Relaxed structures: Pnma Co2Si(100) on C2/c SrSiO3(11-1)

3 cells of Co2Si(100) on 1 of SrSiO3(11-1), with [001] along [1-10]; the film is strained by +1.8% and −0.4% in the plane and −0.2% along its normal. The learned potential PET-MAD placed the film on the substrate, for up to three pairs of terminations. DFT then relaxed up to 6 Å on each side of the interface, with the rest of the substrate held and the rest of the film rigid, and the same atoms of each slab alone.

The interface (60 Co, 72 O, 54 Si and 24 Sr atoms), relaxed in r2SCAN+rVV10:
210
Lattice="7.1017 0 0 -0.0818 10.9422 0 0 0 50.4" pbc="T T F"
O 2.866 5.192 7.421
Si 3.394 6.341 8.35
O 3.139 7.919 8.322
O 5.063 6.262 8.588
Sr 1.751 3.675 8.896
Sr 5.389 8.805 8.949
O 0.516 9.973 9.187
O 6.81 4.489 9.557
Si 6.014 5.825 9.853
O 2.726 5.9 9.872
O 0.778 1.711 10.085
Si 0.359 0.181 10.24
O 6.703 7.186 10.354
O 5.786 0.215 10.474
Sr 1.844 8.245 10.539
Sr 5.508 2.799 10.871
O 5.002 5.372 11.109
O 4.089 9.213 11.13
O 3.049 3.68 11.189
Si 3.348 5.262 11.256
Si 4.751 10.546 11.707
O 0.933 10.626 11.703
O 4.061 0.874 12.269
O 2.963 6.241 12.439
Sr 1.945 1.974 12.622
Sr 5.394 7.397 12.749
O 5.778 10.067 12.927
O 6.55 2.956 12.974
Si 0.339 10.011 13.14
O 0.718 8.472 13.211
O 6.49 5.61 13.999
Si 6.874 4.065 14.071
O 0.755 0.148 14.275
O 1.429 4.017 14.291
Sr 1.819 6.657 14.497
Sr 5.349 1.146 14.595
O 4.256 7.715 14.886
O 3.203 2.249 15.007
Si 2.445 3.549 15.533
O 6.235 3.499 15.506
O 4.216 10.338 15.939
Si 3.869 8.786 15.998
O 3.139 4.88 16.073
O 2.214 8.689 16.191
Sr 1.861 0.386 16.469
Sr 5.371 5.857 16.469
O 1.425 3.025 16.747
Si 6.872 2.928 16.94
O 0.5 6.833 16.864
O 6.525 1.375 16.998
Si 1.194 8.165 17.405
O 4.506 8.214 17.431
O 0.436 9.464 17.93
O 6.485 3.998 18.052
Sr 5.392 10.568 18.342
Sr 1.82 5.056 18.441
O 2.211 7.697 18.647
O 2.966 0.623 18.662
O 4.251 6.104 18.938
Si 3.867 7.649 18.867
O 2.921 3.267 19.697
Si 3.306 1.722 19.768
O 4.962 1.674 19.988
O 4.207 8.748 19.973
Sr 5.352 4.315 20.194
Sr 1.699 9.745 20.293
O 0.688 5.372 20.583
O 6.655 10.849 20.705
O 2.666 1.157 21.204
Si 5.978 1.206 21.23
O 0.648 7.995 21.637
Si 0.301 6.443 21.696
O 6.672 2.537 21.771
O 5.747 6.346 21.889
Sr 1.802 3.514 22.166
Sr 5.312 8.985 22.166
O 4.958 0.682 22.444
Si 3.303 0.585 22.637
O 4.033 4.491 22.562
O 2.874 9.975 22.696
Si 4.727 5.822 23.103
O 0.937 5.872 23.129
O 3.969 7.122 23.628
O 2.916 1.656 23.75
Sr 1.823 8.225 24.04
Sr 5.353 2.713 24.138
O 5.744 5.354 24.344
O 6.417 9.223 24.36
O 0.682 3.761 24.636
Si 0.298 5.306 24.565
O 6.441 0.909 25.424
Si 6.763 10.314 25.476
O 0.634 6.41 25.671
O 1.318 10.256 25.72
Sr 1.782 1.995 25.882
O 3.989 3.394 25.933
Sr 5.205 7.34 26.024
O 3.086 8.485 26.438
O 6.159 9.757 26.942
Si 2.35 9.801 26.952
Si 3.696 4.147 27.287
O 3.132 0.178 27.501
O 2.044 4.051 27.547
O 4.089 5.678 27.569
Sr 1.656 6.575 27.827
Sr 5.389 1.042 27.971
O 1.366 9.289 28.216
O 0.448 2.108 28.275
O 6.471 7.635 28.338
Si 6.816 9.178 28.35
O 4.212 3.102 28.449
Si 1.037 3.51 28.775
O 0.237 4.828 29.139
O 6.416 10.214 29.506
Sr 5.53 6.161 29.934
Sr 1.857 0.335 29.972
Si 3.736 2.97 30.017
O 2.051 3.024 30.053
O 4.155 1.46 30.358
O 4.339 4.294 30.614
Co 6.083 10.11 31.398
Co 1.074 2.962 31.965
Co 0.897 6.505 32.049
Co 4.584 0.907 32.196
Co 4.553 8.568 32.292
Co 4.513 4.646 32.403
Si 6.907 1.046 32.769
Si 6.86 8.439 32.779
Si 6.851 4.696 32.869
Si 3.464 6.59 33.026
Co 2.082 8.33 33.027
Co 2.111 1.119 33.091
Co 2.126 4.768 33.135
Si 3.275 10.21 33.288
Si 3.403 2.893 33.383
Co 5.714 6.588 33.524
Co 5.729 2.838 33.557
Co 5.58 10.235 33.695
Co 0.901 10.185 34.11
Co 0.989 2.921 34.26
Co 0.978 6.554 34.279
Co 4.171 1.077 34.586
Co 4.097 8.345 34.591
Co 4.131 4.787 34.657
Co 6.613 1.073 35.194
Co 6.573 4.736 35.207
Co 6.56 8.394 35.183
Si 1.83 1.075 35.381
Si 1.812 4.738 35.402
Si 1.787 8.391 35.359
Si 5.378 2.907 35.805
Si 5.346 6.566 35.791
Co 3.016 10.199 35.937
Si 5.355 10.194 35.946
Co 3.053 2.909 35.957
Co 3.018 6.572 35.993
Co 0.564 10.205 36.546
Co 0.573 2.915 36.601
Co 0.542 6.565 36.599
Co 4.612 1.1 36.98
Co 4.605 4.734 37.002
Co 4.557 8.356 36.99
Co 2.145 1.08 37.623
Co 2.118 4.728 37.623
Co 2.091 8.375 37.623
Si 6.905 1.091 37.742
Si 6.878 4.738 37.742
Si 6.85 8.386 37.742
Si 3.345 2.91 38.226
Si 3.317 6.557 38.226
Si 3.29 10.204 38.226
Co 5.686 2.911 38.369
Co 5.659 6.558 38.369
Co 5.632 10.206 38.369
Co 1.008 2.907 38.986
Co 0.98 6.554 38.986
Co 0.953 10.201 38.986
Co 4.172 1.089 39.361
Co 4.144 4.737 39.361
Co 4.117 8.384 39.361
Co 6.588 1.09 40.018
Co 6.561 4.737 40.018
Co 6.533 8.385 40.018
Si 1.826 1.085 40.063
Si 1.799 4.733 40.063
Si 1.772 8.38 40.063
Co 3.029 2.911 40.653
Si 5.401 2.91 40.655
Co 3.001 6.559 40.653
Si 5.374 6.557 40.655
Co 2.974 10.206 40.653
Si 5.347 10.205 40.655
Co 0.643 2.914 41.414
Co 0.616 6.561 41.414
Co 0.589 10.208 41.414
Co 4.502 1.085 41.771
Co 4.475 4.732 41.771
Co 4.447 8.38 41.771
Co 2.154 1.083 42.27
Co 2.127 4.731 42.27
Co 2.099 8.378 42.27
Si 6.869 1.088 42.407
Si 6.842 4.736 42.407
Si 6.815 8.383 42.407
Si 3.402 2.909 42.868
Si 3.375 6.556 42.868
Si 3.347 10.204 42.868
Co 5.655 2.909 42.971
Co 5.628 6.556 42.971
Co 5.601 10.203 42.971

The slab of C2/c SrSiO3(11-1) alone (72 O, 24 Si and 24 Sr atoms), relaxed in r2SCAN+rVV10:
120
Lattice="7.1017 0 0 -0.0818 10.9422 0 0 0 38.4" pbc="T T F"
O 2.866 5.192 7.296
Si 3.394 6.341 8.225
O 3.139 7.919 8.197
O 5.063 6.262 8.463
Sr 1.751 3.675 8.771
Sr 5.389 8.805 8.824
O 0.516 9.973 9.062
O 6.81 4.489 9.432
Si 6.014 5.825 9.728
O 2.726 5.9 9.747
O 0.778 1.711 9.96
Si 0.359 0.181 10.115
O 6.703 7.186 10.229
O 5.786 0.215 10.349
Sr 1.844 8.245 10.414
Sr 5.508 2.799 10.746
O 5.002 5.372 10.984
O 4.089 9.213 11.005
O 3.049 3.68 11.064
Si 3.348 5.262 11.131
Si 4.751 10.546 11.583
O 0.933 10.626 11.578
O 4.061 0.874 12.145
O 2.963 6.241 12.314
Sr 1.945 1.974 12.497
Sr 5.394 7.397 12.624
O 6.55 2.956 12.849
O 5.778 10.067 12.802
Si 0.339 10.011 13.015
O 0.718 8.472 13.086
Si 6.874 4.065 13.946
O 6.49 5.61 13.875
O 0.755 0.148 14.15
O 1.429 4.017 14.166
Sr 1.819 6.657 14.372
Sr 5.349 1.146 14.47
O 4.256 7.715 14.761
O 3.203 2.249 14.882
Si 2.445 3.549 15.408
O 6.235 3.499 15.381
O 4.216 10.338 15.814
O 3.139 4.88 15.948
Si 3.869 8.786 15.873
O 2.214 8.689 16.066
Sr 1.861 0.386 16.344
Sr 5.371 5.857 16.344
O 1.425 3.025 16.622
O 0.5 6.833 16.739
Si 6.872 2.928 16.815
O 6.525 1.375 16.873
Si 1.194 8.165 17.28
O 4.506 8.214 17.306
O 0.436 9.464 17.806
O 6.485 3.998 17.927
Sr 5.392 10.568 18.218
Sr 1.82 5.056 18.316
O 2.966 0.623 18.537
O 2.211 7.697 18.522
Si 3.867 7.649 18.742
O 4.251 6.104 18.813
Si 3.306 1.722 19.643
O 2.921 3.267 19.572
O 4.207 8.748 19.848
O 4.962 1.674 19.864
Sr 5.352 4.315 20.07
Sr 1.699 9.745 20.168
O 0.688 5.372 20.458
O 6.655 10.849 20.58
O 2.666 1.157 21.079
Si 5.978 1.206 21.105
O 0.648 7.995 21.512
O 6.672 2.537 21.646
Si 0.301 6.443 21.571
O 5.747 6.346 21.764
Sr 1.802 3.514 22.041
Sr 5.312 8.985 22.041
O 4.958 0.682 22.319
O 4.033 4.491 22.437
Si 3.303 0.585 22.512
O 2.874 9.975 22.571
Si 4.727 5.822 22.978
O 0.937 5.872 23.004
O 3.969 7.122 23.503
O 2.916 1.656 23.625
Sr 1.823 8.225 23.915
Sr 5.353 2.713 24.014
O 5.744 5.354 24.219
O 6.417 9.223 24.235
Si 0.298 5.306 24.44
O 0.682 3.761 24.511
O 6.453 0.903 25.304
Si 6.752 10.304 25.368
O 0.626 6.417 25.539
O 1.313 10.248 25.584
Sr 1.782 1.976 25.762
Sr 5.23 7.398 25.885
O 4.211 3.143 26.062
O 3.114 8.496 26.242
O 6.16 9.685 26.806
Si 2.342 9.771 26.802
Si 3.829 4.114 27.253
O 4.129 5.698 27.327
O 3.087 0.164 27.378
O 2.176 4.003 27.402
Sr 1.661 6.582 27.64
Sr 5.34 1.127 27.954
O 1.385 9.163 28.033
O 0.487 2.176 28.159
Si 6.814 9.193 28.272
O 6.397 7.659 28.424
O 4.458 3.47 28.63
Si 1.169 3.543 28.659
O 0.366 4.88 28.954
O 6.569 10.35 29.318
Sr 1.8 0.556 29.568
Sr 5.423 5.692 29.618
O 2.135 3.118 29.916
O 4.037 1.43 30.157
Si 3.801 3.011 30.151
O 4.358 4.134 31.099

The strained slab of Pnma Co2Si(100) alone (60 Co and 30 Si atoms), relaxed in r2SCAN+rVV10:
90
Lattice="7.1017 0 0 -0.0818 10.9422 0 0 0 24" pbc="T T F"
Co 0.93 2.947 6.543
Co 0.904 6.594 6.543
Co 0.876 10.241 6.542
Co 4.633 1.125 6.792
Co 4.605 4.768 6.793
Co 4.579 8.417 6.792
Si 6.908 1.121 7.333
Si 6.88 4.768 7.333
Si 6.853 8.415 7.333
Si 3.419 6.593 7.545
Si 3.393 10.241 7.542
Co 2.157 1.119 7.615
Si 3.445 2.946 7.553
Co 2.129 4.767 7.615
Co 2.102 8.415 7.615
Co 5.758 2.942 8.081
Co 5.73 6.588 8.079
Co 5.703 10.236 8.078
Co 1.048 2.938 8.787
Co 1.019 6.586 8.787
Co 0.992 10.232 8.787
Co 4.195 1.119 9.073
Co 4.167 4.769 9.073
Co 4.14 8.416 9.072
Co 6.64 1.121 9.714
Co 6.613 4.768 9.715
Co 6.585 8.416 9.714
Si 1.883 1.116 9.901
Si 1.855 4.764 9.901
Si 1.828 8.411 9.901
Si 5.405 2.941 10.319
Si 5.378 6.588 10.318
Si 5.35 10.236 10.317
Co 3.091 2.942 10.471
Co 3.063 6.59 10.472
Co 3.036 10.237 10.473
Co 0.61 2.947 11.111
Co 0.583 6.595 11.11
Co 0.555 10.242 11.11
Co 4.65 1.114 11.477
Co 4.623 4.762 11.477
Co 4.596 8.409 11.477
Co 2.179 1.111 12.132
Co 2.152 4.758 12.132
Co 2.125 8.406 12.132
Si 6.939 1.122 12.25
Si 6.911 4.769 12.25
Si 6.884 8.416 12.25
Si 3.378 2.94 12.735
Si 3.351 6.588 12.735
Si 3.324 10.235 12.735
Co 5.72 2.942 12.877
Co 5.693 6.589 12.877
Co 5.666 10.236 12.877
Co 1.041 2.938 13.494
Co 1.014 6.585 13.494
Co 0.987 10.232 13.494
Co 4.205 1.12 13.869
Co 4.178 4.768 13.869
Co 4.151 8.415 13.869
Co 6.622 1.121 14.527
Co 6.594 4.768 14.527
Co 6.567 8.415 14.527
Si 1.86 1.116 14.571
Si 1.833 4.764 14.571
Si 1.805 8.411 14.571
Co 3.062 2.942 15.161
Si 5.435 2.941 15.164
Co 3.035 6.589 15.161
Si 5.408 6.588 15.164
Co 3.008 10.237 15.161
Si 5.381 10.236 15.164
Co 0.677 2.944 15.922
Co 0.65 6.592 15.922
Co 0.622 10.239 15.922
Co 4.536 1.116 16.279
Co 4.509 4.763 16.279
Co 4.481 8.41 16.279
Co 2.188 1.114 16.779
Co 2.16 4.762 16.779
Co 2.133 8.409 16.779
Si 6.903 1.119 16.916
Si 6.876 4.766 16.916
Si 6.848 8.414 16.916
Si 3.436 2.94 17.376
Si 3.408 6.587 17.376
Si 3.381 10.234 17.376
Co 5.689 2.939 17.479
Co 5.662 6.587 17.479
Co 5.635 10.234 17.479

The interface (60 Co, 72 O, 54 Si and 24 Sr atoms), relaxed in r2SCAN+rVV10:
210
Lattice="7.1017 0 0 -0.0818 10.9422 0 0 0 50.4" pbc="T T F"
O 2.866 5.192 7.03
O 3.139 7.919 7.931
Si 3.394 6.341 7.959
O 5.063 6.262 8.198
Sr 1.751 3.675 8.505
Sr 5.389 8.805 8.558
O 0.516 9.973 8.796
O 6.81 4.489 9.166
Si 6.014 5.825 9.462
O 2.726 5.9 9.481
O 0.778 1.711 9.694
Si 0.359 0.181 9.849
O 6.703 7.186 9.963
O 5.786 0.215 10.083
Sr 1.844 8.245 10.148
Sr 5.508 2.799 10.48
O 5.002 5.372 10.718
O 4.089 9.213 10.739
O 3.049 3.68 10.798
Si 3.348 5.262 10.865
Si 4.751 10.546 11.317
O 0.933 10.626 11.312
O 4.061 0.874 11.879
O 2.963 6.241 12.048
Sr 1.945 1.974 12.231
Sr 5.394 7.397 12.358
O 5.778 10.067 12.536
O 6.55 2.956 12.583
Si 0.339 10.011 12.75
O 0.718 8.472 12.82
O 6.49 5.61 13.609
Si 6.874 4.065 13.68
O 0.755 0.148 13.885
O 1.429 4.017 13.9
Sr 1.819 6.657 14.106
Sr 5.349 1.146 14.204
O 4.256 7.715 14.495
O 3.203 2.249 14.616
Si 2.445 3.549 15.142
O 6.235 3.499 15.115
O 4.216 10.338 15.548
Si 3.869 8.786 15.607
O 3.139 4.88 15.682
O 2.214 8.689 15.8
Sr 1.861 0.386 16.078
Sr 5.371 5.857 16.078
O 1.425 3.025 16.356
Si 6.872 2.928 16.549
O 0.5 6.833 16.474
O 6.525 1.375 16.607
Si 1.194 8.165 17.014
O 4.506 8.214 17.041
O 0.436 9.464 17.54
O 6.485 3.998 17.661
Sr 1.82 5.056 18.05
Sr 5.392 10.568 17.952
O 2.966 0.623 18.271
O 2.211 7.697 18.256
O 4.251 6.104 18.547
Si 3.867 7.649 18.476
O 2.921 3.267 19.306
Si 3.306 1.722 19.377
O 4.962 1.674 19.598
O 4.207 8.748 19.582
Sr 5.352 4.315 19.804
Sr 1.699 9.745 19.902
O 0.688 5.372 20.192
O 6.655 10.849 20.314
O 2.666 1.157 20.813
Si 5.978 1.206 20.839
O 0.648 7.995 21.246
Si 0.301 6.443 21.305
O 6.672 2.537 21.38
O 5.747 6.346 21.498
Sr 1.802 3.514 21.776
Sr 5.312 8.985 21.776
O 4.958 0.682 22.053
Si 3.303 0.585 22.246
O 4.033 4.491 22.171
O 2.874 9.975 22.305
Si 4.727 5.822 22.712
O 0.937 5.872 22.738
O 3.969 7.122 23.237
O 2.916 1.656 23.359
Sr 1.823 8.225 23.649
Sr 5.353 2.713 23.747
O 5.744 5.354 23.953
O 6.417 9.223 23.969
O 0.682 3.761 24.245
Si 0.298 5.306 24.174
O 6.433 0.894 25.027
Si 6.751 10.297 25.095
O 0.632 6.411 25.28
O 1.306 10.248 25.348
Sr 1.768 1.964 25.492
Sr 5.206 7.355 25.67
O 4.18 3.162 25.771
O 3.09 8.499 26.065
O 6.12 9.69 26.514
Si 2.309 9.784 26.603
Si 3.783 4.085 26.999
O 2.118 4.003 27.118
O 3.039 0.18 27.187
O 4.123 5.645 27.157
Sr 1.66 6.581 27.418
Sr 5.313 1.096 27.498
O 0.379 2.147 27.766
O 1.32 9.203 27.819
Si 6.75 9.215 27.99
O 6.366 7.672 28.098
O 4.311 3.228 28.313
Si 1.032 3.507 28.296
O 0.244 4.841 28.625
O 6.418 10.368 29.018
Sr 1.589 0.463 29.522
O 1.959 2.993 29.564
Sr 5.579 5.983 29.591
Si 3.584 3.063 29.79
O 3.991 1.584 30.26
O 3.971 4.453 30.464
Co 3.942 1.185 32.117
Co 3.889 8.461 32.23
Co 3.907 4.837 32.261
Si 1.685 1.184 32.825
Co 6.472 1.166 32.83
Si 1.612 4.818 32.831
Si 1.612 8.457 32.755
Co 6.376 8.482 32.809
Co 6.409 4.816 32.872
Si 5.123 10.304 33.145
Si 5.173 6.645 33.163
Si 5.231 2.978 33.271
Co 2.935 3.001 33.506
Co 2.889 6.635 33.535
Co 2.856 10.299 33.502
Co 0.558 2.999 33.992
Co 0.522 6.662 33.965
Co 0.498 10.276 33.962
Co 4.443 1.15 34.441
Co 4.425 4.833 34.499
Co 4.402 8.466 34.459
Co 2.014 1.169 35.1
Si 6.768 1.161 35.138
Co 1.988 4.811 35.111
Co 1.965 8.465 35.073
Si 6.728 8.469 35.147
Si 6.749 4.827 35.159
Si 3.219 2.993 35.725
Si 3.18 6.646 35.745
Si 3.156 10.289 35.724
Co 5.547 2.988 35.784
Co 5.513 6.651 35.787
Co 5.485 10.283 35.782
Co 0.883 2.986 36.394
Co 0.854 6.641 36.386
Co 0.829 10.282 36.383
Co 4.012 1.173 36.84
Co 3.959 8.474 36.843
Co 3.982 4.823 36.857
Co 6.472 1.171 37.422
Co 6.444 4.82 37.428
Co 6.419 8.467 37.428
Si 1.701 1.167 37.568
Si 1.673 4.814 37.568
Si 1.646 8.462 37.568
Si 5.237 2.991 38.068
Si 5.21 6.638 38.068
Si 5.182 10.286 38.068
Co 2.895 3.001 38.19
Co 2.868 6.648 38.19
Co 2.84 10.295 38.19
Co 0.467 2.999 38.793
Co 0.439 6.646 38.793
Co 0.412 10.294 38.793
Co 4.43 1.167 39.203
Co 4.403 4.814 39.203
Co 4.376 8.461 39.203
Co 2.011 1.167 39.85
Si 6.77 1.173 39.878
Co 1.984 4.814 39.85
Si 6.743 4.82 39.878
Co 1.956 8.462 39.85
Si 6.716 8.468 39.878
Si 3.227 2.994 40.457
Co 5.566 2.993 40.505
Si 3.2 6.641 40.457
Co 5.539 6.64 40.505
Si 3.173 10.288 40.457
Co 5.512 10.288 40.505
Co 0.892 2.99 41.157
Co 0.865 6.638 41.157
Co 0.837 10.285 41.157
Co 4.109 1.172 41.638
Co 4.082 4.819 41.638
Co 4.054 8.467 41.638
Co 6.473 1.172 42.112
Co 6.445 4.82 42.112
Co 6.418 8.467 42.112
Si 1.662 1.169 42.463
Si 1.634 4.817 42.463
Si 1.607 8.464 42.463
Co 2.901 2.996 42.777
Si 5.215 2.994 42.794
Co 2.873 6.643 42.777
Si 5.188 6.641 42.794
Co 2.846 10.291 42.777
Si 5.16 10.288 42.794
Co 0.414 2.995 43.361
Co 0.387 6.642 43.361
Co 0.36 10.29 43.361

The strained slab of Pnma Co2Si(100) alone (60 Co and 30 Si atoms), relaxed in r2SCAN+rVV10:
90
Lattice="7.1017 0 0 -0.0818 10.9422 0 0 0 25.6" pbc="T T F"
Co 3.94 1.15 7.236
Co 3.913 4.798 7.235
Co 3.885 8.445 7.236
Si 1.663 1.149 7.792
Co 6.438 1.151 7.827
Si 1.636 4.796 7.792
Co 6.41 4.798 7.827
Si 1.608 8.444 7.792
Co 6.383 8.445 7.827
Si 5.202 2.971 8.155
Si 5.175 6.618 8.156
Si 5.149 10.266 8.156
Co 2.917 2.975 8.511
Co 2.889 6.623 8.511
Co 2.862 10.27 8.511
Co 0.564 2.975 8.967
Co 0.536 6.623 8.967
Co 0.509 10.27 8.967
Co 4.444 1.147 9.451
Co 4.417 4.794 9.451
Co 4.389 8.441 9.451
Co 2.025 1.147 10.091
Si 6.784 1.149 10.131
Co 1.998 4.795 10.091
Si 6.757 4.797 10.131
Co 1.971 8.442 10.091
Si 6.73 8.444 10.131
Si 3.213 2.975 10.73
Si 3.186 6.622 10.73
Si 3.159 10.27 10.73
Co 5.546 2.971 10.761
Co 5.519 6.619 10.761
Co 5.492 10.266 10.761
Co 0.885 2.968 11.38
Co 0.857 6.615 11.38
Co 0.83 10.263 11.38
Co 4.021 1.156 11.831
Co 3.994 4.803 11.831
Co 3.966 8.45 11.831
Co 6.474 1.151 12.41
Co 6.447 4.798 12.41
Co 6.419 8.446 12.41
Si 1.704 1.147 12.555
Si 1.677 4.794 12.555
Si 1.65 8.441 12.555
Si 5.24 2.971 13.055
Si 5.213 6.618 13.055
Si 5.186 10.265 13.055
Co 2.898 2.98 13.177
Co 2.871 6.628 13.177
Co 2.844 10.275 13.177
Co 0.47 2.979 13.78
Co 0.443 6.626 13.78
Co 0.416 10.274 13.78
Co 4.434 1.146 14.19
Co 4.406 4.794 14.19
Co 4.379 8.441 14.19
Co 2.014 1.147 14.837
Co 1.987 4.794 14.837
Co 1.96 8.441 14.837
Si 6.774 1.153 14.866
Si 6.747 4.8 14.866
Si 6.719 8.447 14.866
Si 3.231 2.973 15.444
Si 3.204 6.621 15.444
Si 3.177 10.268 15.444
Co 5.57 2.973 15.493
Co 5.542 6.62 15.493
Co 5.515 10.268 15.493
Co 0.895 2.97 16.145
Co 0.868 6.617 16.145
Co 0.841 10.265 16.145
Co 4.112 1.152 16.625
Co 4.085 4.799 16.625
Co 4.058 8.446 16.625
Co 6.476 1.152 17.099
Co 6.449 4.799 17.099
Co 6.422 8.447 17.099
Si 1.665 1.149 17.45
Si 1.638 4.797 17.45
Si 1.611 8.444 17.45
Co 2.904 2.976 17.764
Si 5.218 2.973 17.781
Co 2.877 6.623 17.764
Si 5.191 6.621 17.781
Co 2.85 10.271 17.764
Si 5.164 10.268 17.781
Co 0.418 2.975 18.348
Co 0.391 6.622 18.348
Co 0.363 10.269 18.348

The interface (60 Co, 72 O, 54 Si and 24 Sr atoms), relaxed in r2SCAN+rVV10:
210
Lattice="7.1017 0 0 -0.0818 10.9422 0 0 0 50.4" pbc="T T F"
O 2.866 5.192 7.195
Si 3.394 6.341 8.124
O 3.139 7.919 8.096
O 5.063 6.262 8.363
Sr 1.751 3.675 8.671
Sr 5.389 8.805 8.723
O 0.516 9.973 8.961
O 6.81 4.489 9.331
Si 6.014 5.825 9.627
O 2.726 5.9 9.646
O 0.778 1.711 9.86
Si 0.359 0.181 10.014
O 6.703 7.186 10.128
O 5.786 0.215 10.248
Sr 1.844 8.245 10.313
Sr 5.508 2.799 10.645
O 5.002 5.372 10.883
O 4.089 9.213 10.904
O 3.049 3.68 10.963
Si 3.348 5.262 11.03
Si 4.751 10.546 11.482
O 0.933 10.626 11.477
O 4.061 0.874 12.044
O 2.963 6.241 12.213
Sr 1.945 1.974 12.396
Sr 5.394 7.397 12.523
O 6.55 2.956 12.748
O 5.778 10.067 12.701
Si 0.339 10.011 12.915
O 0.718 8.472 12.986
Si 6.874 4.065 13.845
O 6.49 5.61 13.774
O 0.755 0.148 14.05
O 1.429 4.017 14.065
Sr 1.819 6.657 14.271
Sr 5.349 1.146 14.369
O 4.256 7.715 14.66
O 3.203 2.249 14.781
Si 2.445 3.549 15.307
O 6.235 3.499 15.28
O 4.216 10.338 15.713
O 3.139 4.88 15.847
Si 3.869 8.786 15.772
O 2.214 8.689 15.965
Sr 1.861 0.386 16.243
Sr 5.371 5.857 16.243
O 1.425 3.025 16.521
O 0.5 6.833 16.639
Si 6.872 2.928 16.714
O 6.525 1.375 16.773
Si 1.194 8.165 17.179
O 4.506 8.214 17.206
O 0.436 9.464 17.705
O 6.485 3.998 17.826
Sr 5.392 10.568 18.117
Sr 1.82 5.056 18.215
O 2.966 0.623 18.436
O 2.211 7.697 18.421
Si 3.867 7.649 18.641
O 4.251 6.104 18.712
Si 3.306 1.722 19.543
O 2.921 3.267 19.471
O 4.207 8.748 19.747
O 4.962 1.674 19.763
Sr 5.352 4.315 19.969
Sr 1.699 9.745 20.067
O 0.688 5.372 20.357
O 6.655 10.849 20.479
O 2.666 1.157 20.978
Si 5.978 1.206 21.004
O 0.648 7.995 21.411
O 6.672 2.537 21.545
Si 0.301 6.443 21.47
O 5.747 6.346 21.663
Sr 1.802 3.514 21.941
Sr 5.312 8.985 21.941
O 4.958 0.682 22.218
O 4.033 4.491 22.336
Si 3.303 0.585 22.411
O 2.874 9.975 22.47
Si 4.727 5.822 22.877
O 0.937 5.872 22.903
O 3.969 7.122 23.402
O 2.916 1.656 23.524
Sr 1.823 8.225 23.814
Sr 5.353 2.713 23.913
O 5.744 5.354 24.118
O 6.417 9.223 24.134
Si 0.298 5.306 24.339
O 0.682 3.761 24.41
O 6.434 0.91 25.189
Si 6.742 10.31 25.255
O 0.632 6.418 25.436
O 1.3 10.268 25.485
Sr 1.78 1.964 25.66
Sr 5.212 7.388 25.81
O 4.268 3.154 26.017
O 3.075 8.499 26.177
O 6.109 9.701 26.669
Si 2.314 9.79 26.721
O 2.156 4.016 27.241
Si 3.815 4.15 27.166
O 3.078 0.176 27.288
O 4.107 5.722 27.276
Sr 1.641 6.624 27.58
Sr 5.324 1.151 27.735
O 1.314 9.221 27.936
O 0.476 2.138 27.98
Si 6.739 9.222 28.145
O 6.363 7.677 28.268
Si 1.067 3.555 28.432
O 4.392 3.474 28.575
O 0.192 4.853 28.656
O 6.422 10.384 29.162
Sr 1.665 0.39 29.572
O 2.026 3.263 29.736
Sr 5.515 5.918 29.692
Si 3.614 3.036 29.96
O 3.896 1.49 30.2
O 4.273 4.096 31.016
Co 3.419 1.406 32.166
Co 3.296 5.304 32.272
Co 3.311 8.82 32.292
Si 1.034 5.169 32.366
Si 1.058 8.825 32.358
Si 1.181 1.565 32.469
Si 4.54 3.356 32.729
Si 4.575 7.038 32.809
Si 4.559 10.616 32.822
Co 6.93 3.344 33.026
Co 6.92 7.006 32.992
Co 6.919 10.667 32.997
Co 2.232 3.366 33.496
Co 2.152 6.986 33.496
Co 2.156 10.644 33.522
Co 5.452 1.542 33.825
Co 5.416 5.17 33.827
Co 5.426 8.83 33.844
Co 0.774 1.541 34.65
Si 3.151 1.534 34.581
Co 0.741 5.174 34.604
Si 3.111 5.184 34.623
Co 0.718 8.834 34.602
Si 3.081 8.818 34.609
Co 4.303 3.358 35.246
Si 6.635 3.358 35.22
Co 4.289 7.007 35.246
Si 6.618 7 35.206
Co 4.248 10.649 35.25
Si 6.574 10.657 35.192
Co 1.865 3.367 35.907
Co 1.832 7.007 35.887
Co 1.802 10.652 35.902
Co 5.833 1.528 36.278
Co 5.812 5.176 36.281
Co 5.79 8.828 36.279
Co 3.391 1.532 36.887
Co 3.365 5.186 36.903
Co 3.337 8.826 36.896
Si 1.071 1.534 37.062
Si 1.039 5.183 37.055
Si 1.013 8.827 37.055
Si 4.597 3.362 37.531
Si 4.57 7.01 37.531
Si 4.543 10.657 37.531
Co 6.939 3.353 37.653
Co 6.912 7 37.653
Co 6.885 10.647 37.653
Co 2.285 3.356 38.293
Co 2.258 7.003 38.293
Co 2.23 10.651 38.293
Co 5.391 1.54 38.651
Co 5.363 5.188 38.651
Co 5.336 8.835 38.651
Co 0.765 1.539 39.298
Co 0.738 5.186 39.298
Co 0.711 8.833 39.298
Si 3.088 1.534 39.445
Si 3.061 5.181 39.445
Si 3.033 8.829 39.445
Si 6.626 3.358 39.87
Si 6.599 7.006 39.87
Si 6.572 10.653 39.87
Co 4.284 3.361 40.069
Co 4.257 7.009 40.069
Co 4.229 10.656 40.069
Co 1.828 3.364 40.696
Co 1.801 7.011 40.696
Co 1.774 10.659 40.696
Co 5.834 1.531 40.982
Co 5.806 5.179 40.982
Co 5.779 8.826 40.982
Co 3.428 1.532 41.7
Co 3.401 5.179 41.7
Co 3.373 8.827 41.7
Si 1.125 1.537 42.19
Co 6.906 3.359 42.187
Si 1.098 5.184 42.19
Co 6.879 7.006 42.187
Si 1.07 8.831 42.19
Co 6.851 10.654 42.187
Si 4.553 3.359 42.427
Si 4.526 7.006 42.427
Si 4.499 10.653 42.427
Co 2.268 3.359 42.96
Co 2.241 7.006 42.96
Co 2.214 10.654 42.96
Co 5.737 1.537 43.21
Co 5.71 5.184 43.21
Co 5.683 8.831 43.21
